Relaxed structures from a DFT study of S at the Σ9 (111)/(-1-15)[1-10] asymmetric tilt grain boundary in fcc Cu

They can include metastable forms and reference structures, such as a clean host or a free molecule. Learned potentials proposed many of the starting structures, and made any amorphous part.

A slab (Cu215S), relaxed in r2SCAN with the first 36 atoms held:
216
Lattice="7.5851 0 0 0 13.1378 0 0 0 36.36" pbc="T T F"
Cu 0.634 2.524 16.839
Cu 3.162 2.524 16.839
Cu 5.69 2.524 16.839
Cu 1.898 9.424 17.022
Cu 4.426 9.424 17.022
Cu 6.955 9.424 17.022
Cu 0.634 4.901 17.358
Cu 3.162 4.901 17.358
Cu 5.69 4.901 17.358
Cu 0.634 11.555 17.568
Cu 3.162 11.555 17.568
Cu 5.69 11.555 17.568
Cu 1.898 0.599 17.704
Cu 4.426 0.599 17.704
Cu 6.955 0.599 17.704
Cu 0.634 7.413 17.713
Cu 3.162 7.413 17.713
Cu 5.69 7.413 17.713
Cu 1.898 3.541 19.184
Cu 4.426 3.541 19.184
Cu 6.955 3.541 19.184
Cu 0.634 10.026 19.457
Cu 3.162 10.026 19.457
Cu 5.69 10.026 19.457
Cu 0.634 1.389 19.61
Cu 3.162 1.389 19.61
Cu 5.69 1.389 19.61
Cu 0.634 5.734 19.612
Cu 3.162 5.734 19.612
Cu 5.69 5.734 19.612
Cu 1.898 12.249 19.642
Cu 4.426 12.249 19.642
Cu 6.955 12.249 19.642
Cu 1.898 7.91 19.709
Cu 4.426 7.91 19.709
Cu 6.955 7.91 19.709
S 1.913 11.819 6.443
Cu 4.455 11.938 6.444
Cu 6.959 11.941 6.443
Cu 0.648 5.715 6.54
Cu 3.18 5.715 6.541
Cu 5.706 5.732 6.538
Cu 1.912 7.894 6.821
Cu 4.441 7.931 6.802
Cu 6.965 7.931 6.804
Cu 1.917 1.252 7.024
Cu 4.471 1.298 7.059
Cu 6.951 1.3 7.059
Cu 0.653 10.058 7.548
Cu 3.178 10.057 7.547
Cu 1.914 3.741 7.597
Cu 4.445 3.779 7.623
Cu 6.969 3.779 7.623
Cu 5.708 10.082 7.567
Cu 0.665 12.694 8.382
Cu 3.167 12.695 8.383
Cu 5.709 12.694 8.365
Cu 4.442 6.167 8.549
Cu 6.972 6.167 8.549
Cu 1.915 6.14 8.554
Cu 0.655 2.041 9.009
Cu 3.176 2.04 9.009
Cu 5.708 2.055 9.04
Cu 4.436 8.574 9.132
Cu 6.987 8.575 9.134
Cu 1.918 8.552 9.151
Cu 1.915 10.951 9.724
Cu 4.436 10.968 9.684
Cu 6.976 10.968 9.684
Cu 0.647 4.414 9.78
Cu 3.178 4.412 9.78
Cu 5.706 4.419 9.78
Cu 1.912 0.302 10.435
Cu 4.435 0.295 10.405
Cu 6.976 0.295 10.406
Cu 0.65 6.888 10.573
Cu 3.179 6.887 10.573
Cu 5.707 6.903 10.56
Cu 1.91 2.711 11.114
Cu 4.434 2.712 11.118
Cu 6.972 2.711 11.119
Cu 0.645 9.294 11.187
Cu 3.179 9.294 11.187
Cu 5.705 9.299 11.177
Cu 5.699 11.706 11.747
Cu 1.908 5.149 11.835
Cu 4.44 5.153 11.833
Cu 6.961 5.153 11.832
Cu 0.641 11.707 11.756
Cu 3.173 11.707 11.756
Cu 0.641 1.032 12.508
Cu 3.173 1.032 12.509
Cu 5.699 1.026 12.494
Cu 1.91 7.622 12.657
Cu 4.439 7.622 12.654
Cu 6.965 7.622 12.655
Cu 5.698 3.45 13.185
Cu 0.641 3.453 13.184
Cu 3.17 3.453 13.185
Cu 1.906 10.011 13.237
Cu 4.434 10.012 13.232
Cu 6.962 10.013 13.231
Cu 1.902 12.434 13.775
Cu 4.431 12.434 13.771
Cu 6.959 12.434 13.771
Cu 0.638 5.857 13.871
Cu 3.17 5.857 13.871
Cu 5.697 5.858 13.871
Cu 1.904 1.812 14.593
Cu 4.435 1.808 14.594
Cu 6.958 1.809 14.594
Cu 0.64 8.385 14.809
Cu 3.17 8.385 14.811
Cu 5.697 8.384 14.803
Cu 1.9 4.142 15.294
Cu 4.428 4.14 15.291
Cu 6.957 4.142 15.291
Cu 0.631 10.786 15.26
Cu 3.163 10.786 15.26
Cu 5.69 10.784 15.258
Cu 0.639 0.059 15.726
Cu 3.166 0.058 15.726
Cu 5.695 0.055 15.724
Cu 1.901 6.533 15.86
Cu 4.429 6.533 15.863
Cu 6.957 6.534 15.863
Cu 0.64 2.891 21.511
Cu 3.167 2.891 21.512
Cu 5.696 2.892 21.511
Cu 1.903 0.659 21.645
Cu 4.431 0.659 21.646
Cu 6.96 0.659 21.645
Cu 1.903 5.021 21.62
Cu 4.431 5.021 21.62
Cu 6.96 5.021 21.62
Cu 1.905 9.425 21.642
Cu 4.434 9.425 21.643
Cu 6.962 9.425 21.642
Cu 0.639 7.205 21.716
Cu 3.168 7.205 21.716
Cu 5.696 7.206 21.716
Cu 0.64 11.579 21.662
Cu 3.168 11.579 21.662
Cu 5.696 11.579 21.663
Cu 1.912 2.143 23.639
Cu 4.44 2.144 23.638
Cu 6.969 2.144 23.638
Cu 0.646 4.309 23.671
Cu 3.174 4.309 23.671
Cu 5.703 4.31 23.671
Cu 1.909 6.488 23.738
Cu 4.438 6.488 23.739
Cu 6.966 6.488 23.739
Cu 0.647 8.693 23.722
Cu 3.176 8.693 23.722
Cu 5.704 8.693 23.723
Cu 1.911 10.878 23.723
Cu 4.439 10.878 23.722
Cu 6.968 10.878 23.722
Cu 0.647 13.073 23.698
Cu 3.175 13.073 23.698
Cu 5.704 13.073 23.698
Cu 0.646 1.406 25.727
Cu 3.175 1.406 25.727
Cu 5.703 1.406 25.727
Cu 1.911 3.588 25.739
Cu 4.439 3.588 25.738
Cu 6.967 3.588 25.738
Cu 0.647 5.766 25.782
Cu 3.175 5.766 25.782
Cu 5.703 5.766 25.782
Cu 1.911 7.961 25.785
Cu 4.439 7.961 25.786
Cu 6.968 7.961 25.786
Cu 0.646 10.152 25.783
Cu 3.174 10.153 25.784
Cu 5.703 10.153 25.783
Cu 1.91 12.348 25.768
Cu 4.438 12.348 25.767
Cu 6.967 12.348 25.767
Cu 1.92 0.681 27.8
Cu 4.449 0.681 27.8
Cu 6.977 0.681 27.8
Cu 0.655 2.865 27.799
Cu 3.184 2.865 27.799
Cu 5.712 2.865 27.799
Cu 1.92 5.047 27.829
Cu 4.448 5.047 27.828
Cu 6.976 5.047 27.828
Cu 0.656 7.238 27.841
Cu 3.185 7.238 27.841
Cu 5.713 7.238 27.841
Cu 1.92 9.429 27.84
Cu 4.448 9.429 27.84
Cu 6.976 9.429 27.84
Cu 0.656 11.622 27.827
Cu 3.184 11.622 27.827
Cu 5.712 11.623 27.826
Cu 1.924 2.138 29.845
Cu 4.452 2.138 29.845
Cu 6.981 2.138 29.845
Cu 0.659 4.32 29.863
Cu 3.188 4.32 29.863
Cu 5.716 4.32 29.863
Cu 1.924 6.509 29.879
Cu 4.453 6.51 29.88
Cu 6.981 6.509 29.88
Cu 0.66 8.703 29.881
Cu 3.188 8.703 29.882
Cu 5.716 8.703 29.883
Cu 1.924 10.897 29.872
Cu 4.452 10.897 29.872
Cu 6.981 10.897 29.872
Cu 0.66 13.09 29.85
Cu 3.189 13.09 29.851
Cu 5.717 13.09 29.851
